Relaxed structures: P63mc ZnO(10-10) on Pna21 BeSiN2(010)

3 cells of ZnO(10-10) on 2 of BeSiN2(010), with [0001] along [100]; the film is strained by −3.6% and −4.5% in the plane and +4.7% along its normal. The learned potential PET-MAD placed the film on the substrate, for up to three pairs of terminations. DFT then relaxed up to 6 Å on each side of the interface, with the rest of the substrate held and the rest of the film rigid, and the same atoms of each slab alone.

The interface (24 Be, 48 N, 48 O, 24 Si and 48 Zn atoms), relaxed in r2SCAN+rVV10:
192
Lattice="0 4.9695 0 -9.3444 0 0 0 0 53.76" pbc="T T F"
N -6.356 2.101 7.311
N -1.684 2.101 7.311
N -8.725 0.455 7.375
N -4.053 0.455 7.375
Be -4.794 1.942 7.519
Be -0.122 1.942 7.519
Si -7.089 0.672 7.564
Si -2.417 0.672 7.564
Be -6.993 2.931 8.665
Be -2.321 2.931 8.665
Si -9.334 4.538 8.718
Si -4.662 4.538 8.718
N -6.409 4.565 8.707
N -1.736 4.565 8.707
N -8.773 2.904 8.756
N -4.101 2.904 8.756
N -8.784 0.411 10.165
Be -7.01 0.413 10.224
N -4.112 0.411 10.165
Be -2.338 0.413 10.224
Si -9.341 2.058 10.19
N -6.414 2.089 10.203
Si -4.669 2.058 10.19
N -1.741 2.089 10.203
N -8.751 2.878 11.597
Si -7.006 2.907 11.611
N -4.079 2.878 11.597
Si -2.333 2.907 11.611
N -6.444 4.547 11.629
N -1.772 4.547 11.629
Be -9.343 4.559 11.613
Be -4.671 4.559 11.613
Si -7.006 0.422 13.045
Si -2.333 0.422 13.045
Be -9.343 2.075 13.044
N -6.444 2.062 13.028
Be -4.671 2.075 13.044
N -1.772 2.062 13.028
N -8.754 0.394 13.063
N -4.082 0.394 13.063
N -8.78 2.907 14.498
Be -7.007 2.895 14.482
N -4.108 2.907 14.498
Be -2.335 2.895 14.482
Si -9.342 4.548 14.481
Si -4.669 4.548 14.481
N -6.418 4.576 14.464
N -1.746 4.576 14.464
N -8.78 0.422 15.897
Be -7.007 0.41 15.914
N -4.108 0.422 15.897
Be -2.335 0.41 15.914
Si -9.342 2.063 15.915
N -6.418 2.091 15.932
Si -4.669 2.063 15.915
N -1.746 2.091 15.932
N -8.754 2.878 17.333
N -4.082 2.878 17.333
Si -7.006 2.907 17.35
Si -2.333 2.907 17.35
N -6.444 4.547 17.368
N -1.772 4.547 17.368
Be -9.343 4.559 17.351
Be -4.671 4.559 17.351
N -8.75 0.4 18.777
Si -6.999 0.423 18.788
N -4.084 0.395 18.795
Si -2.335 0.424 18.783
N -6.445 2.065 18.777
Be -4.674 2.075 18.789
N -1.774 2.063 18.769
Be -0.001 2.075 18.769
N -8.784 2.901 20.202
Be -7.006 2.895 20.243
N -4.128 2.894 20.23
Be -2.351 2.894 20.236
Si -9.343 4.543 20.17
Si -4.667 4.542 20.204
N -6.417 4.574 20.209
N -1.746 4.574 20.192
N -8.758 0.439 21.594
N -4.114 0.425 21.641
Si -0.018 2.065 21.627
Be -6.988 0.409 21.704
Be -2.337 0.427 21.693
Si -4.653 2.072 21.706
N -1.753 2.076 21.695
N -6.412 2.069 21.767
Be -0.126 4.426 22.714
Be -4.793 4.399 22.821
N -8.786 2.978 22.952
N -4.006 2.979 23.001
N -1.696 4.563 23.021
Si -7.087 2.947 23.117
Si -2.306 2.973 23.106
N -6.413 4.52 23.127
O -1.636 2.328 24.566
Zn -7.255 0.287 24.736
O -7.152 2.262 24.68
Zn -1.423 0.359 24.762
Zn -9.082 2.85 25.343
O -4.373 2.038 25.534
Zn -4.382 0.207 25.567
O -9.006 4.84 25.598
Zn -2.76 2.742 26.146
O -2.643 4.684 26.136
Zn -5.976 2.736 26.17
O -6.086 4.667 26.196
O -9.054 2.323 27.406
Zn -9.024 0.329 27.545
Zn -5.997 0.307 28.035
Zn -2.724 0.311 27.997
O -6.018 2.244 28.032
O -2.715 2.252 28.003
Zn -7.673 2.796 28.834
Zn -1.07 2.8 28.837
Zn -4.362 2.774 28.873
O -4.35 4.735 28.89
O -7.645 4.756 28.868
O -1.089 4.764 28.855
Zn -7.481 0.313 30.742
Zn -4.366 0.313 30.742
Zn -1.251 0.313 30.742
O -7.481 2.276 30.73
O -4.366 2.276 30.73
O -1.252 2.276 30.73
Zn -9.039 2.797 31.787
Zn -5.924 2.797 31.787
Zn -2.809 2.797 31.787
O -9.039 4.759 31.797
O -5.924 4.759 31.797
O -2.809 4.759 31.797
Zn -9.038 0.313 33.673
Zn -5.923 0.313 33.673
Zn -2.809 0.313 33.673
O -9.039 2.276 33.661
O -5.924 2.276 33.661
O -2.809 2.276 33.661
Zn -7.481 2.797 34.718
Zn -4.366 2.797 34.718
Zn -1.252 2.797 34.718
O -7.481 4.759 34.729
O -4.366 4.759 34.729
O -1.251 4.759 34.729
Zn -7.481 0.313 36.604
Zn -4.366 0.313 36.604
Zn -1.251 0.313 36.604
O -7.481 2.276 36.593
O -4.366 2.276 36.593
O -1.252 2.276 36.593
Zn -9.039 2.797 37.649
Zn -5.924 2.797 37.649
Zn -2.809 2.797 37.649
O -9.039 4.759 37.66
O -5.924 4.759 37.66
O -2.809 4.759 37.66
Zn -9.038 0.313 39.535
Zn -5.923 0.313 39.535
Zn -2.809 0.313 39.535
O -9.039 2.276 39.524
O -5.924 2.276 39.524
O -2.809 2.276 39.524
Zn -7.481 2.797 40.58
Zn -4.366 2.797 40.58
Zn -1.252 2.797 40.58
O -7.481 4.759 40.591
O -4.366 4.759 40.591
O -1.251 4.759 40.591
O -7.484 2.259 42.438
O -4.369 2.259 42.438
O -1.254 2.259 42.438
Zn -7.481 0.291 42.481
Zn -4.366 0.291 42.481
Zn -1.251 0.291 42.481
Zn -9.041 2.805 43.456
Zn -5.927 2.805 43.456
Zn -2.812 2.805 43.456
O -9.039 4.758 43.539
O -5.924 4.758 43.539
O -2.809 4.758 43.539
O -9.047 2.254 45.342
O -5.932 2.254 45.342
O -2.817 2.254 45.342
Zn -9.037 0.31 45.484
Zn -5.923 0.31 45.484
Zn -2.808 0.31 45.484
Zn -7.49 2.985 46.145
Zn -4.375 2.985 46.145
Zn -1.26 2.985 46.145
O -7.481 4.794 46.472
O -4.366 4.794 46.472
O -1.251 4.794 46.472

The strained slab of P63mc ZnO(10-10) alone (48 O and 48 Zn atoms), relaxed in r2SCAN+rVV10:
96
Lattice="0 4.9695 0 -9.3444 0 0 0 0 35.84" pbc="T T F"
O -7.477 2.301 7.111
O -4.363 2.3 7.11
O -1.248 2.3 7.11
Zn -7.479 0.492 7.435
Zn -4.364 0.492 7.435
Zn -1.248 0.491 7.435
Zn -9.034 2.783 8.098
Zn -5.92 2.784 8.099
Zn -2.806 2.784 8.099
O -9.035 4.728 8.236
O -5.921 4.728 8.236
O -2.806 4.729 8.236
O -9.035 2.26 10.041
O -5.919 2.26 10.042
O -2.804 2.26 10.041
Zn -9.035 0.307 10.124
Zn -5.92 0.307 10.124
Zn -2.805 0.307 10.124
Zn -7.477 2.761 11.1
Zn -4.362 2.761 11.1
Zn -1.247 2.761 11.1
O -7.478 4.73 11.142
O -4.363 4.73 11.142
O -1.248 4.73 11.142
Zn -7.476 0.294 13
Zn -4.362 0.294 13
Zn -1.247 0.294 13
O -7.477 2.257 12.988
O -4.362 2.257 12.988
O -1.247 2.257 12.988
Zn -9.034 2.778 14.045
Zn -5.919 2.778 14.045
Zn -2.804 2.778 14.045
O -9.034 4.74 14.056
O -5.919 4.74 14.056
O -2.804 4.74 14.056
Zn -9.034 0.294 15.931
Zn -5.919 0.294 15.931
Zn -2.804 0.294 15.931
O -9.034 2.257 15.92
O -5.919 2.257 15.92
O -2.805 2.257 15.92
Zn -7.477 2.778 16.976
Zn -4.362 2.778 16.976
Zn -1.247 2.778 16.976
O -7.477 4.74 16.987
O -4.362 4.74 16.987
O -1.247 4.74 16.987
Zn -7.476 0.294 18.863
Zn -4.362 0.294 18.863
Zn -1.247 0.294 18.863
O -7.477 2.257 18.851
O -4.362 2.257 18.851
O -1.247 2.257 18.851
Zn -9.034 2.778 19.907
Zn -5.919 2.778 19.907
Zn -2.804 2.778 19.907
O -9.034 4.74 19.918
O -5.919 4.74 19.918
O -2.804 4.74 19.918
Zn -9.034 0.294 21.794
Zn -5.919 0.294 21.794
Zn -2.804 0.294 21.794
O -9.034 2.257 21.782
O -5.919 2.257 21.782
O -2.805 2.257 21.782
Zn -7.477 2.778 22.838
Zn -4.362 2.778 22.838
Zn -1.247 2.778 22.838
O -7.477 4.74 22.849
O -4.362 4.74 22.849
O -1.247 4.74 22.849
Zn -7.476 0.272 24.739
Zn -4.362 0.272 24.739
Zn -1.247 0.272 24.739
O -7.479 2.24 24.696
O -4.364 2.24 24.696
O -1.25 2.24 24.696
Zn -9.037 2.786 25.714
Zn -5.922 2.786 25.714
Zn -2.808 2.786 25.714
O -9.034 4.739 25.797
O -5.919 4.739 25.797
O -2.805 4.739 25.797
O -9.043 2.235 27.601
O -5.928 2.235 27.601
O -2.813 2.235 27.601
Zn -9.033 0.291 27.742
Zn -5.918 0.291 27.742
Zn -2.803 0.291 27.742
Zn -7.485 2.966 28.403
Zn -4.371 2.966 28.403
Zn -1.256 2.966 28.403
O -7.477 4.775 28.73
O -4.362 4.775 28.73
O -1.247 4.775 28.73

The interface (24 Be, 48 N, 48 O, 24 Si and 48 Zn atoms), relaxed in r2SCAN+rVV10:
192
Lattice="0 4.9695 0 -9.3444 0 0 0 0 53.76" pbc="T T F"
N -8.76 2.895 7.376
N -4.087 2.895 7.376
N -6.373 4.52 7.442
N -1.701 4.52 7.442
Si -7.159 3.055 7.605
Si -2.487 3.055 7.605
Be -4.768 4.339 7.598
Be -0.096 4.339 7.598
Be -9.341 2.042 8.716
Be -4.668 2.042 8.716
N -8.75 0.374 8.816
Si -7.004 0.424 8.788
N -4.078 0.374 8.816
Si -2.332 0.424 8.788
N -6.425 2.042 8.765
N -1.753 2.042 8.765
N -6.42 4.585 10.233
N -1.748 4.585 10.233
N -8.775 2.905 10.268
Be -7.014 2.905 10.29
N -4.103 2.905 10.268
Be -2.342 2.905 10.29
Si -9.341 4.543 10.259
Si -4.669 4.543 10.259
N -8.78 0.425 11.661
Be -7.007 0.41 11.674
N -4.108 0.425 11.661
Be -2.335 0.41 11.674
Si -9.342 2.063 11.675
N -6.418 2.091 11.692
Si -4.669 2.063 11.675
N -1.746 2.091 11.692
N -8.754 2.878 13.093
Si -7.006 2.907 13.11
N -4.082 2.878 13.093
Si -2.333 2.907 13.11
N -6.444 4.547 13.128
N -1.772 4.547 13.128
Be -9.343 4.559 13.111
Be -4.671 4.559 13.111
Si -7.006 0.422 14.544
Si -2.333 0.422 14.544
Be -9.343 2.075 14.543
N -6.444 2.062 14.526
Be -4.671 2.075 14.543
N -1.772 2.062 14.526
N -8.754 0.394 14.561
N -4.082 0.394 14.561
N -8.78 2.907 15.997
Be -7.007 2.895 15.981
N -4.108 2.907 15.997
Be -2.335 2.895 15.981
Si -9.342 4.548 15.98
Si -4.669 4.548 15.98
N -6.418 4.576 15.962
N -1.746 4.576 15.962
N -8.78 0.422 17.396
Be -7.007 0.41 17.413
N -4.108 0.422 17.396
Be -2.335 0.41 17.413
Si -9.342 2.063 17.414
N -6.418 2.091 17.431
Si -4.669 2.063 17.414
N -1.746 2.091 17.431
N -8.758 2.881 18.836
Si -7.009 2.909 18.843
N -4.082 2.884 18.838
N -6.441 4.548 18.842
Be -9.343 4.557 18.846
Be -4.668 4.561 18.841
Si -2.332 2.898 18.859
N -1.767 4.539 18.853
Si -7.009 0.432 20.235
N -6.443 2.07 20.249
N -8.76 0.398 20.292
N -4.077 0.411 20.286
Si -2.327 0.415 20.252
Be -4.67 2.093 20.291
N -1.775 2.055 20.281
Be -0.008 2.082 20.304
N -1.749 4.55 21.69
Si -9.34 4.559 21.73
N -6.41 4.575 21.657
Si -4.67 4.588 21.713
N -8.797 2.931 21.765
Be -7.032 2.913 21.762
N -4.086 2.967 21.792
Be -2.327 2.885 21.852
Be -7.07 0.64 22.771
Be -2.436 0.607 22.804
N -8.666 0.47 23.067
N -4.087 0.532 23.086
N -6.454 2.049 23.081
Si -4.785 2.141 23.15
N -1.662 1.906 23.247
Si -9.319 2.084 23.209
O -8.6 2.806 24.561
O -4.671 2.897 24.638
Zn -8.344 4.762 24.896
Zn -4.801 4.86 24.863
Zn -1.86 0.498 25.111
Zn -6.67 2.279 25.292
O -1.881 3.613 25.437
O -6.574 0.287 25.617
O -3.558 0.731 26.082
O -0.186 0.709 26.12
Zn -0.438 2.643 26.147
Zn -3.357 2.657 26.064
O -6.635 2.88 27.359
Zn -6.6 4.87 27.578
Zn -3.523 0.048 27.882
Zn -0.342 0.038 27.924
O -3.579 3.072 27.934
O -0.309 3.063 27.996
O -8.024 0.491 28.814
O -5.172 0.499 28.805
Zn -8.004 2.451 28.784
Zn -5.209 2.46 28.761
Zn -1.964 2.517 28.835
O -1.94 0.565 28.859
O -8.168 2.987 30.68
O -5.053 2.987 30.68
O -1.938 2.987 30.68
Zn -8.167 4.95 30.692
Zn -5.052 4.95 30.692
Zn -1.938 4.95 30.692
O -6.61 0.504 31.747
O -3.495 0.504 31.747
O -0.38 0.504 31.747
Zn -6.61 2.466 31.736
Zn -3.495 2.466 31.736
Zn -0.381 2.466 31.736
O -6.61 2.987 33.611
O -3.495 2.987 33.611
O -0.381 2.987 33.611
Zn -6.61 4.95 33.623
Zn -3.495 4.95 33.623
Zn -0.38 4.95 33.623
O -8.167 0.504 34.678
O -5.053 0.504 34.678
O -1.938 0.504 34.678
Zn -8.168 2.466 34.667
Zn -5.053 2.466 34.667
Zn -1.938 2.466 34.667
O -8.168 2.987 36.542
O -5.053 2.987 36.542
O -1.938 2.987 36.542
Zn -8.167 4.95 36.554
Zn -5.052 4.95 36.554
Zn -1.938 4.95 36.554
O -6.61 0.504 37.61
O -3.495 0.504 37.61
O -0.38 0.504 37.61
Zn -6.61 2.466 37.599
Zn -3.495 2.466 37.599
Zn -0.381 2.466 37.599
O -6.61 2.987 39.473
O -3.495 2.987 39.473
O -0.381 2.987 39.473
Zn -6.61 4.95 39.485
Zn -3.495 4.95 39.485
Zn -0.38 4.95 39.485
O -8.167 0.504 40.541
O -5.053 0.504 40.541
O -1.938 0.504 40.541
Zn -8.168 2.466 40.53
Zn -5.053 2.466 40.53
Zn -1.938 2.466 40.53
Zn -8.167 0.002 42.431
Zn -5.052 0.002 42.431
Zn -1.938 0.002 42.431
O -8.17 3.004 42.388
O -5.055 3.004 42.388
O -1.94 3.004 42.388
Zn -6.613 2.458 43.406
Zn -3.498 2.458 43.406
Zn -0.384 2.458 43.406
O -6.61 0.504 43.489
O -3.495 0.504 43.489
O -0.381 0.504 43.489
O -6.618 3.009 45.292
O -3.504 3.009 45.292
O -0.389 3.009 45.292
Zn -6.609 4.953 45.434
Zn -3.494 4.953 45.434
Zn -0.379 4.953 45.434
Zn -8.176 2.277 46.095
Zn -5.061 2.277 46.095
Zn -1.947 2.277 46.095
O -8.167 0.469 46.421
O -5.053 0.469 46.421
O -1.938 0.469 46.421
